Relaxed structures from a DFT study of one CO2 molecule in organosilicate glass (SiCOH) with two methyl groups to three Si (modelled as Si27C18O45H54)

They can include metastable forms, forms that only their symmetry keeps from distorting, and reference structures, such as a clean host or a free molecule. Many lattices were held, and may come from another functional. Learned potentials proposed many of the starting structures, and made any amorphous part.

A cell of the film (18 C, 54 H, 45 O and 27 Si atoms), relaxed in r2SCAN+rVV10:
144
Lattice="12.0142 -0.9735 0.2358 -0.9962 12.2226 0.3549 0.2379 0.334 12.0871" pbc="T T T"
H 6.138 2.78 0.321
O 0.543 6.111 0.337
H 3.583 1.655 0.584
Si 2.032 5.524 0.578
H 7.817 2.494 0.809
O 4.131 8.777 0.954
H 10.01 9.714 1.424
Si 11.224 5.448 1.45
H 9.254 11.299 1.629
O 7.961 6.014 1.829
H -0.404 8.751 1.969
O 10.775 4.097 2.239
O 2.299 5.378 2.16
C 9.775 10.496 2.154
H 11.407 1.044 2.4
O 5.783 7.351 2.427
C -0.534 7.771 2.438
Si 4.643 8.496 2.449
H 10.715 10.908 2.532
H 9.683 1.365 2.581
Si 7.285 7.008 2.895
O 8.136 8.366 3.042
H 1.585 9.783 2.952
C 10.65 1.427 3.091
H 0.338 7.573 3.071
O 5.22 9.875 3.066
H 10.612 6.854 3.339
H 3.363 2.756 3.366
H 7.367 3.694 3.37
O 3.432 7.98 3.384
H 0.694 11.231 3.447
Si 8.756 9.792 3.514
Si 11.022 3.167 3.556
H 7.633 1.968 3.694
Si 2.072 4.841 3.677
C 1.494 10.543 3.732
O 0.553 4.296 3.811
H 2.433 11.108 3.75
H 5.774 0.323 3.899
H 10.615 0.77 3.966
H 4.344 4.105 3.962
O 7.521 10.77 3.955
H 1.082 2.014 4.098
C 3.374 3.603 4.059
C 7.384 2.93 4.154
O 7.253 6.209 4.291
Si 5.988 10.422 4.397
H 0.612 0.359 4.516
H 6.376 2.847 4.571
C 6.09 -0.342 4.708
O 2.233 6.094 4.712
H 2.259 0.915 4.846
C 1.21 1.222 4.832
O 10.067 3.661 4.773
O 9.672 9.537 4.832
Si 3.088 7.446 4.876
H 3.288 3.225 5.081
H 6.701 0.235 5.406
O -0.302 9.054 5.412
Si 1.163 9.758 5.368
Si 8.617 3.362 5.456
O 6.056 9.22 5.503
H 4.196 11.547 5.598
O 9.329 7.044 5.703
O 4.438 7.167 5.732
O 2.247 8.577 5.654
Si 7.933 6.238 5.761
Si 10.154 8.419 5.895
O 8.177 4.727 6.247
Si 0.619 1.703 6.503
O 8.707 2.168 6.543
Si 5.627 7.997 6.467
H 7.796 11.241 6.538
O 1.275 10.844 6.56
O 11.034 0.979 6.673
H 5.009 4.853 6.749
O 6.885 7.004 6.728
O 1.348 3.051 7.068
H 5.733 3.31 7.221
Si 9.553 1.028 7.343
H 1.222 6.177 7.289
O 9.95 9.014 7.377
O 0.926 0.48 7.538
H 4.008 3.598 7.49
C 4.996 4.067 7.509
C 7.743 11.611 7.566
H 2.877 5.74 7.716
O 5.176 8.52 7.928
H 6.693 11.632 7.878
H 3.957 0.319 8.048
Si 0.86 11.377 8.047
C 1.84 5.707 8.061
H 8.275 10.886 8.189
H 11.139 6.338 8.282
Si 1.233 4.003 8.392
O -0.026 10.241 8.809
O 9.663 1.437 8.914
Si 10.498 8.626 8.873
H 1.76 6.315 8.97
H 9.539 6.374 9.023
C 2.405 11.773 8.954
O 11.692 3.127 9.077
C 10.547 6.801 9.08
H 3.052 10.896 9.062
Si 5.444 4.685 9.193
O 5.359 6.302 9.335
Si 5.556 7.895 9.389
O 6.945 4.158 9.512
O 2.074 3.262 9.582
O 7.082 8.281 9.749
Si 10.444 2.484 9.886
O 9.491 9.358 9.918
H 2.181 12.173 9.945
H 10.984 6.495 10.036
O 9.436 3.697 10.258
O 4.471 4.075 10.347
O 4.566 8.582 10.464
H 1.494 9.095 10.605
H 7.141 11.296 10.559
Si 8.118 9.06 10.735
Si 3.074 3.433 10.849
Si 7.949 4.06 10.778
H 4.069 1.193 11.116
H 11.627 0.749 11.164
C 11.012 1.622 11.411
O 7.989 5.555 11.416
C 7.407 10.624 11.381
C 2.029 9.39 11.513
H 2.223 10.465 11.459
H 7.316 1.829 11.629
C 3.376 1.819 11.685
H 2.445 1.261 11.829
Si 3.595 8.467 11.755
O 2.39 4.43 11.94
H 10.155 1.281 12.002
H 11.605 2.3 12.035
C 7.371 2.843 12.04
O 3.344 6.885 12.038
O 8.501 8.071 11.976
H 6.508 10.432 11.977
H 8.135 11.144 12.009
O 10.339 6.195 12.441
Si 8.763 6.541 12.409
H 1.364 9.216 12.364

A cell of the film (18 C, 54 H, 45 O and 27 Si atoms), relaxed in r2SCAN+rVV10:
144
Lattice="12.0142 -0.9735 0.2358 -0.9962 12.2226 0.3549 0.2379 0.334 12.0871" pbc="T T T"
H 6.133 2.808 0.327
O 0.55 6.113 0.348
H 3.557 1.64 0.572
Si 2.038 5.522 0.576
H 7.811 2.502 0.807
O 4.135 8.772 0.949
H 10.019 9.71 1.419
Si 11.224 5.444 1.451
H 9.215 11.276 1.588
O 7.967 6.019 1.816
H -0.411 8.747 1.98
C 9.759 10.501 2.131
O 10.774 4.09 2.235
O 2.32 5.371 2.156
H 11.402 1.038 2.397
O 5.784 7.342 2.423
C -0.545 7.765 2.444
Si 4.646 8.49 2.443
H 10.684 10.948 2.505
H 9.68 1.362 2.587
Si 7.288 7.006 2.888
H 1.598 9.785 2.947
O 8.131 8.368 3.036
C 10.649 1.423 3.092
H 0.322 7.565 3.082
O 5.226 9.869 3.057
H 10.597 6.845 3.34
H 3.371 2.75 3.37
H 7.374 3.678 3.386
O 3.434 7.977 3.379
H 0.69 11.225 3.44
Si 8.754 9.795 3.501
Si 11.027 3.162 3.552
H 7.644 1.955 3.718
Si 2.081 4.837 3.672
C 1.498 10.546 3.726
H 2.43 11.122 3.744
O 0.561 4.29 3.795
H 5.763 0.313 3.893
H 10.617 0.766 3.966
H 4.352 4.099 3.967
O 7.521 10.77 3.954
H 1.078 2.01 4.1
C 3.38 3.598 4.061
C 7.396 2.919 4.175
O 7.264 6.203 4.282
Si 5.988 10.418 4.391
H 0.613 0.355 4.522
H 6.39 2.837 4.598
C 6.083 -0.351 4.701
O 2.235 6.091 4.706
H 2.261 0.913 4.842
C 1.212 1.218 4.834
O 10.081 3.659 4.775
O 9.687 9.542 4.808
Si 3.09 7.442 4.87
H 3.291 3.222 5.084
H 6.692 0.23 5.399
O -0.297 9.057 5.404
Si 1.17 9.759 5.361
Si 8.635 3.362 5.467
O 6.056 9.215 5.497
O 2.25 8.575 5.648
H 4.191 11.534 5.592
O 9.331 7.056 5.694
O 4.439 7.162 5.728
Si 7.941 6.241 5.754
Si 10.16 8.43 5.88
O 8.195 4.734 6.247
Si 0.63 1.701 6.508
Si 5.628 7.992 6.462
H 7.781 11.249 6.537
O 8.734 2.18 6.565
O 1.282 10.843 6.556
O 11.041 0.948 6.694
H 5.012 4.854 6.744
O 6.888 7.001 6.72
O 1.341 3.067 7.055
H 5.718 3.304 7.221
H 1.209 6.191 7.283
Si 9.558 1.02 7.357
O 9.954 9.035 7.357
H 3.995 3.61 7.483
C 4.988 4.069 7.506
O 0.973 0.494 7.55
C 7.724 11.617 7.566
H 2.862 5.759 7.72
O 5.179 8.516 7.922
H 6.673 11.652 7.871
Si 0.878 11.37 8.048
H 4 0.262 8.054
C 1.823 5.721 8.057
H 8.241 10.882 8.191
H 11.119 6.346 8.264
Si 1.223 4.013 8.383
O -0.03 10.245 8.8
O 9.668 1.417 8.931
Si 10.491 8.639 8.856
H 1.736 6.325 8.969
H 9.519 6.393 9.004
C 2.432 11.726 8.957
O 11.681 3.128 9.068
C 10.53 6.814 9.061
H 3.06 10.835 9.061
Si 5.435 4.685 9.19
O 5.345 6.302 9.335
Si 5.55 7.894 9.386
O 6.939 4.163 9.507
O 2.065 3.273 9.572
O 7.075 8.273 9.755
Si 10.442 2.483 9.89
O 9.478 9.372 9.894
H 2.218 12.126 9.95
H 10.963 6.506 10.018
O 9.427 3.692 10.251
O 4.467 4.067 10.343
O 4.554 8.588 10.454
H 7.049 11.254 10.55
H 1.482 9.097 10.619
Si 8.118 9.062 10.727
Si 3.064 3.431 10.841
Si 7.944 4.066 10.773
H 4.045 1.186 11.099
H 11.636 0.768 11.185
C 11.021 1.642 11.423
O 7.994 5.565 11.402
C 7.401 10.624 11.372
C 2.022 9.386 11.525
H 2.214 10.462 11.479
H 7.291 1.845 11.63
C 3.353 1.812 11.669
H 2.417 1.26 11.806
Si 3.592 8.466 11.752
O 2.387 4.429 11.935
H 8.157 11.193 11.92
H 10.168 1.308 12.023
H 11.615 2.329 12.036
C 7.36 2.859 12.041
O 3.348 6.881 12.03
O 8.525 8.077 11.963
H 6.558 10.427 12.043
O 10.346 6.188 12.433
Si 8.772 6.545 12.397
H 1.364 9.203 12.38

A cell of the film with one added CO2 (19 C, 54 H, 47 O and 27 Si atoms), relaxed in r2SCAN+rVV10:
147
Lattice="12.579 0.0609 0.2249 0.062 11.8359 0.0011 0.2299 -0.0009 12.4264" pbc="T T T"
O 1.008 9.781 0.097
Si 2.524 9.247 0.323
O 8.222 11.166 0.308
H 2.963 4.235 0.366
H 7.331 8.198 0.392
O 11.956 0.135 0.451
C 6.487 8.89 0.488
Si 4.407 11.767 0.523
H 9.039 5.929 0.679
O 3.455 10.493 0.772
Si 2.204 1.99 1.014
O 3.659 1.277 1.103
H 11.598 3.018 1.134
H 5.98 6.17 1.138
H 5.736 8.428 1.138
C 10.915 9.41 1.101
Si 12.356 10.534 1.121
C 2.374 3.806 1.181
H 1.39 4.286 1.192
Si 7.048 10.487 1.212
H 5.508 4.474 1.345
H 10.672 6.203 1.305
H 2.186 7 1.288
O 5.812 11.551 1.285
H 10.012 9.921 1.438
H 9.89 4.633 1.533
C 9.717 5.713 1.512
H 4.354 5.765 1.703
C 2.545 7.968 1.653
H 11.092 8.543 1.744
C 5.406 5.481 1.765
H 2.873 4.037 2.126
H 3.548 7.825 2.067
O 1.23 1.442 2.182
O 0.26 10.818 2.431
H 9.052 1.822 2.488
H 1.888 8.273 2.475
O 7.656 10.277 2.703
O 8.546 7.812 3.031
Si 0.456 0.412 3.143
Si 8.989 6.253 3.11
O 7.677 5.337 3.441
Si 6.048 5.475 3.485
C 8.857 1.686 3.559
H 8.446 0.681 3.685
O 11.64 1.163 3.791
Si 8.258 9.232 3.789
H 10.574 10.075 3.821
H 8.095 2.415 3.853
H 2.81 5.399 3.864
O 4.127 10.082 4.022
H 1.054 5.348 4.13
O 5.43 4.216 4.303
O 10.057 6.062 4.336
O 5.67 6.847 4.303
O 1.383 0.137 4.446
Si 10.41 1.951 4.497
O 10.779 3.545 4.552
C 2.027 5.414 4.627
C 3.236 9.549 4.558
C 9.797 9.865 4.561
O 7.124 8.966 4.938
H 4.946 1.311 5.077
H 2.084 6.386 5.128
O 2.346 8.999 5.081
H 9.626 10.772 5.148
O 1.945 2.597 5.174
H 10.183 9.094 5.239
Si 10.318 4.86 5.389
H 6.631 1.652 5.495
Si 6.392 7.65 5.52
Si 1.595 1.117 5.718
C 5.592 1.826 5.794
Si 5.278 3.631 5.825
Si 2.257 4.059 5.846
O 10.304 1.451 6.053
O 8.967 4.529 6.228
O 7.506 6.707 6.222
O 3.792 4.022 6.396
O 11.505 5.289 6.41
H 7.384 11.08 6.442
O 0.242 1.109 6.582
O 5.277 8.056 6.607
O 2.778 0.573 6.665
H 0.265 7.873 6.652
H 11.816 9.361 6.743
H 5.448 1.368 6.775
O 6.367 4.374 6.784
Si 7.709 5.265 6.963
O 1.218 4.234 7.101
H 8.414 0.308 7.348
Si 11.347 1.577 7.288
O 4.073 10.237 7.293
H 8.785 10.404 7.289
C 7.997 11.162 7.346
C 12.194 8.607 7.443
Si 12.216 4.515 7.67
O 11.425 3.093 7.847
H 11.34 8.03 7.812
Si 2.93 11.261 7.802
Si 4.864 8.955 7.88
O 1.521 10.505 7.906
O 10.854 0.549 8.426
Si 0.511 9.418 8.562
O 6.152 9.478 8.708
C 8.039 5.525 8.752
O 3.913 8.085 8.839
Si 6.959 10.9 8.828
H 4.264 2.955 8.894
H 8.826 6.273 8.893
O 5.848 0.308 8.969
O 3.254 0.044 9.24
H 8.35 4.598 9.244
C 12.064 5.431 9.25
H 12.571 6.398 9.232
H 7.138 5.894 9.253
H 2.506 5.463 9.446
H 11.014 5.588 9.516
O 1.355 8.395 9.504
O 12.022 10.303 9.704
Si 11.426 11.797 9.85
Si 4.577 0.744 9.892
C 4.377 2.569 9.914
H 12.523 4.83 10.041
Si 2.805 7.841 10.002
H 7.968 2.094 10.175
O 7.823 10.815 10.201
O 12.491 0.986 10.422
H 5.233 3.076 10.372
C 2.722 6.038 10.353
H 3.471 2.836 10.467
H 3.686 5.694 10.743
O 10.188 11.739 10.868
H 1.953 5.808 11.097
C 7.947 1.689 11.193
Si 8.615 11.782 11.242
O 3.278 8.662 11.326
O 4.834 0.111 11.364
H 6.921 1.753 11.566
H 8.567 2.329 11.829
H 6.275 9.029 11.922
Si 12.716 1.383 11.986
O 1.732 1.575 12.015
H 12.107 3.788 11.989
H 10.695 2.752 12.226
C 11.753 2.875 12.476
H 10.966 9.056 12.506

A cell of the film with one added CO2 (19 C, 54 H, 47 O and 27 Si atoms), relaxed in r2SCAN+rVV10:
147
Lattice="12.579 0.0609 0.2249 0.062 11.8359 0.0011 0.2299 -0.0009 12.4264" pbc="T T T"
O 0.988 9.899 0.125
H 10.76 9.004 0.194
H 2.916 4.175 0.298
O 8.214 11.099 0.295
H 7.291 8.161 0.432
Si 2.476 9.286 0.351
C 6.456 8.862 0.533
O 11.869 0.18 0.569
Si 4.419 11.76 0.562
H 9.002 5.945 0.68
H 11.495 3.078 0.837
O 3.478 10.477 0.801
Si 2.19 1.944 1.048
C 2.337 3.768 1.131
H 1.347 4.238 1.133
H 5.936 6.17 1.143
O 3.658 1.257 1.157
H 5.701 8.415 1.187
C 10.938 9.384 1.204
Si 7.048 10.458 1.232
Si 12.326 10.571 1.204
H 5.457 4.476 1.348
H 10.634 6.181 1.318
O 5.825 11.538 1.323
H 1.935 7.099 1.372
H 9.824 4.619 1.519
C 9.67 5.702 1.514
H 10.015 9.857 1.544
H 4.31 5.77 1.71
C 2.44 8.019 1.688
C 5.361 5.483 1.77
H 11.161 8.537 1.861
H 3.447 7.758 2.027
H 2.84 4.041 2.063
O 1.237 1.445 2.254
O 0.249 10.834 2.51
H 9.034 1.802 2.56
H 1.903 8.419 2.556
O 7.675 10.271 2.72
O 8.494 7.792 3.049
Si 8.942 6.235 3.116
Si 0.448 0.428 3.22
O 7.633 5.312 3.446
Si 6.004 5.462 3.491
C 8.843 1.689 3.634
H 8.426 0.689 3.781
H 2.716 5.314 3.799
Si 8.232 9.21 3.817
O 11.628 1.178 3.856
H 8.086 2.429 3.914
H 10.603 9.88 3.939
H 0.994 5.468 4.21
O 5.367 4.202 4.292
O 10.011 6.057 4.342
O 5.642 6.824 4.327
O 1.351 0.161 4.54
Si 10.402 1.967 4.558
O 10.771 3.561 4.592
C 2.008 5.44 4.622
C 9.763 9.806 4.635
O 7.063 8.968 4.938
H 4.87 1.305 5.132
H 2.219 6.413 5.079
H 9.623 10.782 5.108
O 1.846 2.64 5.231
Si 10.275 4.872 5.41
H 10.036 9.093 5.422
H 6.568 1.669 5.471
Si 6.357 7.643 5.536
Si 1.556 1.154 5.799
C 5.541 1.838 5.811
Si 5.219 3.639 5.823
Si 2.204 4.105 5.869
O 10.301 1.493 6.122
O 8.921 4.519 6.234
O 7.488 6.716 6.24
O 3.741 4.041 6.405
O 11.439 5.332 6.445
H 12.222 9.225 6.412
H 7.346 11.195 6.411
H 0.724 7.811 6.532
O 5.248 8.041 6.632
O 2.773 0.667 6.735
O 0.222 1.119 6.696
H 5.443 1.396 6.806
O 6.311 4.396 6.766
Si 7.663 5.263 6.964
O 1.181 4.335 7.127
C 12.518 8.505 7.184
H 8.823 10.645 7.223
H 8.281 0.509 7.317
O 4.105 10.298 7.257
C 7.968 11.319 7.305
Si 11.327 1.625 7.369
H 11.654 7.872 7.396
Si 12.177 4.586 7.705
Si 2.965 11.301 7.81
O 11.42 3.149 7.907
Si 4.872 9.008 7.864
O 1.565 10.527 7.897
Si 0.563 9.368 8.416
O 10.801 0.638 8.53
O 9.355 8.54 8.545
O 6.187 9.526 8.653
C 7.978 5.448 8.765
Si 6.977 10.955 8.797
H 8.965 5.882 8.941
O 3.916 8.196 8.868
O 5.871 0.353 9.018
H 4.243 2.965 8.954
H 7.227 6.097 9.229
H 12.458 6.524 9.215
O 3.288 0.029 9.272
H 7.944 4.475 9.266
C 12.028 5.523 9.274
H 2.545 5.508 9.399
O 11.914 10.172 9.416
O 1.341 8.402 9.47
H 10.987 5.598 9.602
C 9.397 8.365 9.7
Si 11.435 11.663 9.813
Si 4.589 0.753 9.938
C 4.36 2.575 9.972
Si 2.795 7.883 10
H 12.576 4.982 10.051
H 8.323 2.082 10.2
O 7.863 10.798 10.154
C 2.756 6.072 10.314
H 5.209 3.091 10.433
O 12.594 0.685 10.455
H 3.452 2.831 10.527
H 3.728 5.741 10.695
O 9.446 8.15 10.848
O 10.255 11.517 10.894
H 1.996 5.815 11.06
C 8.131 1.64 11.183
Si 8.681 11.698 11.237
O 4.857 0.121 11.407
H 7.066 1.751 11.41
O 3.205 8.682 11.354
H 12.339 3.696 11.725
H 10.807 2.819 11.769
H 8.686 2.21 11.935
Si 12.726 1.274 11.969
H 6.24 9.003 11.967
O 1.732 1.447 12.07
C 11.814 2.859 12.193

A cell of the film with one added CO2 (19 C, 54 H, 47 O and 27 Si atoms), relaxed in r2SCAN+rVV10:
147
Lattice="12.579 0.0609 0.2249 0.062 11.8359 0.0011 0.2299 -0.0009 12.4264" pbc="T T T"
C 6.652 8.898 0.216
O 12.397 11.76 0.236
H 10.334 2.212 0.314
C 11.356 2.605 0.336
O 8.075 11.374 0.264
Si 2.555 9.185 0.401
O 0.937 9.313 0.37
Si 4.306 11.797 0.412
H 2.912 4.363 0.549
O 3.156 10.683 0.567
H 9.143 5.883 0.729
H 5.935 8.288 0.772
O 3.67 1.361 0.992
Si 2.206 2.067 1.002
C 10.741 9.581 0.976
Si 12.369 10.4 1.106
Si 6.985 10.483 1.091
H 6.104 6.143 1.151
O 5.626 11.376 1.238
H 5.62 4.449 1.319
H 9.94 10.268 1.257
H 11.615 2.809 1.38
C 2.387 3.852 1.361
H 10.744 6.232 1.412
H 1.41 4.328 1.496
H 10.021 4.63 1.622
C 9.802 5.701 1.585
H 10.684 8.687 1.6
C 5.503 5.451 1.748
H 4.456 5.739 1.65
C 3.06 8.168 1.849
H 2.554 7.196 1.855
H 4.138 7.994 1.892
O 1.245 1.366 2.1
H 2.963 3.985 2.281
O 0.151 10.807 2.421
H 9.007 1.977 2.51
O 7.57 10.211 2.586
H 2.794 8.698 2.771
O 8.52 7.776 3.028
Si 0.427 0.404 3.096
Si 9.015 6.234 3.155
O 12.43 7.793 3.239
O 7.718 5.288 3.482
Si 6.087 5.423 3.488
H 8.466 0.717 3.619
C 8.847 1.741 3.568
O 11.637 1.223 3.725
Si 8.182 9.218 3.717
H 10.465 10.132 3.711
H 8.075 2.422 3.94
H 2.81 5.42 3.918
C 0.396 8.278 3.894
H 1.054 5.366 4.201
O 5.438 4.156 4.272
O 5.682 6.775 4.321
O 1.341 0.135 4.403
O 10.06 6.084 4.406
Si 10.416 1.972 4.488
C 9.708 9.912 4.47
O 10.787 3.562 4.597
C 2.034 5.409 4.688
O 0.947 8.809 4.776
O 7.047 8.961 4.874
H 9.523 10.822 5.046
H 5.004 1.285 5.113
O 1.938 2.569 5.186
H 2.11 6.355 5.237
H 10.122 9.162 5.156
Si 10.343 4.876 5.445
H 6.684 1.641 5.548
Si 6.395 7.622 5.513
Si 1.583 1.074 5.695
C 5.64 1.816 5.828
Si 5.304 3.615 5.815
Si 2.269 4.021 5.87
O 10.326 1.407 6.024
O 7.571 6.731 6.19
O 9.01 4.543 6.311
O 3.813 3.983 6.389
O 11.555 5.298 6.444
H 7.364 11.038 6.379
O 2.774 0.499 6.613
O 0.25 1.058 6.592
O 6.383 4.413 6.739
O 5.317 7.968 6.657
H 5.484 1.374 6.814
Si 7.721 5.3 6.968
H 11.501 9.311 7.048
O 1.246 4.194 7.138
H 12.453 7.824 7.151
O 4.073 10.154 7.241
H 8.764 10.365 7.23
H 8.41 0.272 7.262
Si 11.352 1.542 7.274
C 7.983 11.131 7.278
Si 12.241 4.479 7.696
C 11.95 8.592 7.742
Si 2.917 11.166 7.729
O 11.429 3.065 7.807
O 1.508 10.395 7.814
Si 4.875 8.91 7.888
H 11.139 8.116 8.303
O 10.841 0.54 8.432
H 4.097 2.881 8.737
Si 0.496 9.439 8.651
O 6.158 9.474 8.704
C 7.963 5.579 8.769
Si 6.954 10.905 8.771
O 5.823 0.298 8.877
H 8.778 6.287 8.948
O 3.928 8.085 8.894
H 7.053 5.999 9.211
O 3.293 11.78 9.182
H 8.195 4.644 9.291
C 12.06 5.341 9.304
H 12.573 6.305 9.338
H 2.473 5.455 9.402
H 11.003 5.497 9.539
O 1.374 8.426 9.573
Si 4.539 0.717 9.79
C 4.285 2.534 9.76
O 12.152 10.45 9.827
Si 11.372 0.057 9.891
H 8.014 2.114 9.925
Si 2.81 7.815 10.044
H 5.157 3.075 10.142
H 12.487 4.705 10.087
O 7.839 10.883 10.136
C 2.7 6.001 10.324
O 12.413 1.193 10.42
H 3.411 2.801 10.363
H 3.663 5.635 10.696
O 10.186 11.785 10.906
C 7.976 1.804 10.976
H 1.934 5.756 11.067
Si 8.525 0.053 11.172
O 4.852 0.144 11.278
H 6.949 1.932 11.331
O 3.284 8.556 11.414
H 8.616 2.482 11.55
H 6.48 9.069 11.639
Si 12.747 1.388 12.006
O 1.712 1.828 11.972
H 11.593 3.554 12.216
H 10.804 9.291 12.359
H 7.809 8.32 12.543

A cell of the film with one added CO2 (19 C, 54 H, 47 O and 27 Si atoms), relaxed in r2SCAN+rVV10:
147
Lattice="12.579 0.0609 0.2249 0.062 11.8359 0.0011 0.2299 -0.0009 12.4264" pbc="T T T"
O 0.972 9.768 0.096
Si 2.485 9.225 0.321
O 8.186 11.167 0.313
O 11.924 0.123 0.446
H 2.939 4.222 0.373
H 7.317 8.191 0.389
C 6.469 8.878 0.48
Si 4.366 11.743 0.527
H 9.014 5.933 0.681
O 3.421 10.464 0.779
Si 2.168 1.98 1.019
O 3.614 1.25 1.108
H 5.968 6.155 1.143
H 5.715 8.409 1.121
C 10.878 9.403 1.1
Si 12.322 10.524 1.119
H 11.572 3.013 1.158
C 2.358 3.793 1.194
H 1.379 4.282 1.222
Si 7.015 10.477 1.212
H 10.648 6.19 1.312
H 2.142 6.973 1.276
O 5.773 11.532 1.287
H 5.488 4.462 1.351
H 9.976 9.915 1.436
H 9.852 4.625 1.529
C 9.688 5.706 1.514
C 2.502 7.94 1.644
H 4.337 5.758 1.7
H 11.053 8.537 1.746
C 5.388 5.47 1.768
H 2.872 4.013 2.133
H 3.506 7.794 2.056
O 1.185 1.439 2.183
O 0.227 10.809 2.428
H 9.014 1.824 2.491
H 1.846 8.242 2.468
O 7.622 10.265 2.704
O 8.518 7.803 3.036
Si 0.419 0.402 3.143
Si 8.963 6.245 3.114
O 7.653 5.326 3.449
Si 6.024 5.465 3.491
C 8.821 1.683 3.562
H 8.407 0.678 3.684
O 11.599 1.145 3.794
Si 8.229 9.224 3.791
H 10.541 10.082 3.815
H 8.06 2.413 3.859
H 2.776 5.401 3.875
O 4.128 10.06 4.019
H 1.02 5.333 4.136
O 5.403 4.209 4.309
O 10.033 6.051 4.338
O 5.648 6.839 4.305
O 1.352 0.131 4.443
Si 10.375 1.94 4.499
C 3.229 9.529 4.543
O 10.752 3.533 4.556
C 1.991 5.407 4.636
C 9.769 9.862 4.558
O 7.099 8.959 4.944
H 4.918 1.304 5.089
H 2.038 6.378 5.141
O 2.331 8.98 5.053
O 1.917 2.589 5.178
H 10.162 9.089 5.228
H 9.595 10.764 5.152
Si 10.291 4.849 5.391
H 6.604 1.646 5.506
Si 6.368 7.642 5.524
Si 1.562 1.108 5.717
C 5.564 1.821 5.804
Si 5.249 3.625 5.833
Si 2.227 4.051 5.853
O 10.266 1.44 6.056
O 8.938 4.518 6.227
O 7.482 6.7 6.228
O 3.762 4.014 6.402
O 11.476 5.279 6.414
H 7.344 11.069 6.448
O 0.208 1.099 6.577
H 0.189 7.902 6.635
O 5.252 8.046 6.611
O 2.744 0.562 6.664
H 5.421 1.365 6.787
O 6.338 4.37 6.792
H 11.714 9.376 6.789
Si 7.683 5.257 6.966
O 1.188 4.221 7.108
Si 11.314 1.565 7.287
O 4.037 10.224 7.289
H 8.743 10.392 7.295
H 8.375 0.296 7.354
C 7.956 11.151 7.352
C 12.126 8.614 7.46
Si 12.185 4.503 7.675
O 11.393 3.081 7.847
H 11.293 8.017 7.843
Si 2.892 11.245 7.797
Si 4.828 8.943 7.881
O 1.483 10.489 7.897
O 10.823 0.537 8.426
Si 0.47 9.413 8.567
O 6.109 9.47 8.717
C 8.026 5.517 8.753
O 3.871 8.071 8.833
Si 6.918 10.89 8.835
H 4.22 2.94 8.906
H 8.812 6.266 8.888
O 5.809 0.3 8.976
O 3.213 0.024 9.238
H 8.345 4.591 9.242
H 12.532 6.385 9.24
C 12.029 5.415 9.256
H 7.128 5.884 9.262
H 2.47 5.448 9.442
H 10.979 5.566 9.523
O 1.315 8.381 9.499
O 12.001 10.309 9.722
Si 4.533 0.725 9.897
C 4.326 2.55 9.925
Si 11.392 11.798 9.856
H 12.492 4.814 10.046
Si 2.765 7.827 9.996
H 7.916 2.084 10.17
O 7.783 10.806 10.207
C 2.685 6.024 10.348
O 12.445 1.001 10.427
H 5.176 3.057 10.392
H 3.415 2.812 10.472
H 3.651 5.684 10.737
O 10.148 11.738 10.868
H 1.917 5.791 11.093
C 7.904 1.683 11.19
Si 8.576 11.778 11.244
O 3.239 8.647 11.32
O 4.788 0.088 11.367
H 6.881 1.748 11.572
H 8.528 2.328 11.817
H 6.266 9.018 11.91
Si 12.675 1.383 11.993
O 1.692 1.577 12.018
H 12.038 3.782 12.005
H 10.646 2.727 12.274
C 11.707 2.865 12.502
H 10.931 9.047 12.505
